Relaxed structures from a DFT study of the reaction H* + H* → H2(g) (recombinative desorption) at two bonded surface atoms (Ga-H and N-H) on otherwise clean GaN(10-10), strained by −3.0% in its plane

They can include metastable forms and reference structures, such as a clean host or a free molecule. Learned potentials proposed many of the starting structures, and made any amorphous part.

A slab (Ga48H18N48), relaxed in r2SCAN+rVV10 with the first 48 atoms held:
114
Lattice="12.3264 0 0 0 10.0378 0 0 0 22.5" pbc="T T F"
H 0 4.526 6
H 3.082 4.526 6
H 6.163 4.526 6
H 9.245 4.526 6
H 0 9.545 6
H 3.082 9.545 6
H 6.163 9.545 6
H 9.245 9.545 6
H 0 2.208 6.532
H 3.082 2.208 6.532
H 6.163 2.208 6.532
H 9.245 2.208 6.532
H 0 7.226 6.532
H 3.082 7.226 6.532
H 6.163 7.226 6.532
H 9.245 7.226 6.532
Ga 0 0 7.491
Ga 3.082 0 7.491
Ga 6.163 0 7.491
Ga 9.245 0 7.491
N 0 1.891 7.491
N 3.082 1.891 7.491
N 6.163 1.891 7.491
N 9.245 1.891 7.491
Ga 0 5.019 7.491
Ga 3.082 5.019 7.491
Ga 6.163 5.019 7.491
Ga 9.245 5.019 7.491
N 0 6.91 7.491
N 3.082 6.91 7.491
N 6.163 6.91 7.491
N 9.245 6.91 7.491
Ga 1.541 2.509 8.427
Ga 4.622 2.509 8.427
Ga 7.704 2.509 8.427
Ga 10.786 2.509 8.427
N 1.541 4.4 8.427
N 4.622 4.4 8.427
N 7.704 4.4 8.427
N 10.786 4.4 8.427
Ga 1.541 7.528 8.427
Ga 4.622 7.528 8.427
Ga 7.704 7.528 8.427
Ga 10.786 7.528 8.427
N 1.541 9.419 8.427
N 4.622 9.419 8.427
N 7.704 9.419 8.427
N 10.786 9.419 8.427
N 1.551 1.883 10.249
N 4.622 1.873 10.237
N 7.694 1.883 10.249
N 10.786 1.877 10.245
N 1.54 6.889 10.242
N 4.622 6.895 10.243
N 7.705 6.889 10.242
N 10.786 6.892 10.244
Ga 1.538 4.962 10.279
Ga 4.622 4.971 10.267
Ga 7.707 4.962 10.278
Ga 10.786 4.965 10.286
Ga 1.54 9.995 10.279
Ga 4.622 9.989 10.279
Ga 7.705 9.995 10.279
Ga 10.786 9.988 10.281
Ga 0.005 2.49 11.19
Ga 3.105 2.474 11.223
Ga 6.14 2.473 11.223
Ga 9.24 2.49 11.19
N 3.091 4.389 11.249
N 6.154 4.389 11.249
Ga 0 7.51 11.188
Ga 3.078 7.519 11.178
Ga 6.167 7.519 11.179
Ga 9.245 7.51 11.188
N 0.002 4.398 11.269
N 9.242 4.398 11.269
N 0.001 9.416 11.26
N 3.079 9.42 11.256
N 6.166 9.42 11.256
N 9.244 9.416 11.26
N 0.002 1.861 13.067
N 3.12 1.889 13.077
N 6.125 1.889 13.077
N 9.243 1.861 13.067
Ga 3.048 4.95 13.11
Ga 6.197 4.95 13.11
N 0.002 6.875 13.066
N 3.078 6.86 13.053
N 6.166 6.86 13.053
N 9.243 6.875 13.065
Ga 0.002 4.966 13.194
Ga 9.243 4.966 13.193
Ga 0 9.99 13.18
Ga 3.078 10.018 13.174
Ga 6.167 10.018 13.174
Ga 9.245 9.99 13.179
Ga 4.622 7.668 13.737
Ga 1.56 2.621 13.791
Ga 7.685 2.621 13.791
Ga 10.786 2.633 13.798
Ga 1.546 7.659 13.788
Ga 7.699 7.659 13.788
Ga 10.786 7.654 13.795
N 4.622 4.369 14.017
N 4.622 9.425 14.048
N 1.554 4.407 14.093
N 7.691 4.408 14.092
N 10.786 4.412 14.097
N 1.545 9.435 14.08
N 7.7 9.434 14.08
N 10.786 9.432 14.085
Ga 4.622 2.424 14.194
H 4.622 4.74 14.965
H 4.622 2 15.675

A slab (Ga48H16N48), relaxed in r2SCAN+rVV10 with the first 48 atoms held:
112
Lattice="12.3264 0 0 0 10.0378 0 0 0 22.5" pbc="T T F"
H 0 4.526 6
H 3.082 4.526 6
H 6.163 4.526 6
H 9.245 4.526 6
H 0 9.545 6
H 3.082 9.545 6
H 6.163 9.545 6
H 9.245 9.545 6
H 0 2.208 6.532
H 3.082 2.208 6.532
H 6.163 2.208 6.532
H 9.245 2.208 6.532
H 0 7.226 6.532
H 3.082 7.226 6.532
H 6.163 7.226 6.532
H 9.245 7.226 6.532
Ga 0 0 7.491
Ga 3.082 0 7.491
Ga 6.163 0 7.491
Ga 9.245 0 7.491
N 0 1.891 7.491
N 3.082 1.891 7.491
N 6.163 1.891 7.491
N 9.245 1.891 7.491
Ga 0 5.019 7.491
Ga 3.082 5.019 7.491
Ga 6.163 5.019 7.491
Ga 9.245 5.019 7.491
N 0 6.91 7.491
N 3.082 6.91 7.491
N 6.163 6.91 7.491
N 9.245 6.91 7.491
Ga 1.541 2.509 8.427
Ga 4.622 2.509 8.427
Ga 7.704 2.509 8.427
Ga 10.786 2.509 8.427
N 1.541 4.4 8.427
N 4.622 4.4 8.427
N 7.704 4.4 8.427
N 10.786 4.4 8.427
Ga 1.541 7.528 8.427
Ga 4.622 7.528 8.427
Ga 7.704 7.528 8.427
Ga 10.786 7.528 8.427
N 1.541 9.419 8.427
N 4.622 9.419 8.427
N 7.704 9.419 8.427
N 10.786 9.419 8.427
N 1.541 1.874 10.243
N 4.622 1.874 10.243
N 7.704 1.874 10.243
N 10.786 1.874 10.243
N 1.541 6.893 10.243
N 4.622 6.893 10.243
N 7.704 6.893 10.243
N 10.786 6.893 10.243
Ga 1.541 4.967 10.281
Ga 4.622 4.967 10.281
Ga 7.704 4.967 10.281
Ga 10.786 4.967 10.281
Ga 1.541 9.986 10.281
Ga 4.622 9.986 10.281
Ga 7.704 9.986 10.281
Ga 10.786 9.986 10.281
Ga 0 2.491 11.188
Ga 3.082 2.491 11.188
Ga 6.163 2.491 11.188
Ga 9.245 2.491 11.188
Ga 0 7.51 11.188
Ga 3.082 7.51 11.188
Ga 6.163 7.51 11.188
Ga 9.245 7.51 11.188
N 0 4.397 11.261
N 3.082 4.397 11.261
N 6.163 4.397 11.261
N 9.245 4.397 11.261
N 0 9.415 11.261
N 3.082 9.415 11.261
N 6.163 9.415 11.261
N 9.245 9.415 11.261
N 0 1.857 13.063
N 3.082 1.857 13.063
N 6.163 1.857 13.063
N 9.245 1.857 13.063
N 0 6.876 13.063
N 3.082 6.876 13.063
N 6.163 6.876 13.063
N 9.245 6.876 13.063
Ga 0 4.967 13.181
Ga 3.082 4.967 13.181
Ga 6.163 4.967 13.18
Ga 9.245 4.967 13.18
Ga 0 9.986 13.18
Ga 3.082 9.986 13.18
Ga 6.163 9.986 13.181
Ga 9.245 9.986 13.18
Ga 1.541 2.633 13.797
Ga 4.622 2.634 13.797
Ga 7.704 2.634 13.797
Ga 10.786 2.634 13.797
Ga 1.541 7.653 13.797
Ga 4.622 7.653 13.797
Ga 7.704 7.652 13.797
Ga 10.786 7.653 13.797
N 1.541 4.412 14.088
N 4.622 4.412 14.088
N 7.704 4.412 14.087
N 10.786 4.412 14.087
N 1.541 9.431 14.087
N 4.622 9.431 14.087
N 7.704 9.431 14.087
N 10.786 9.431 14.087
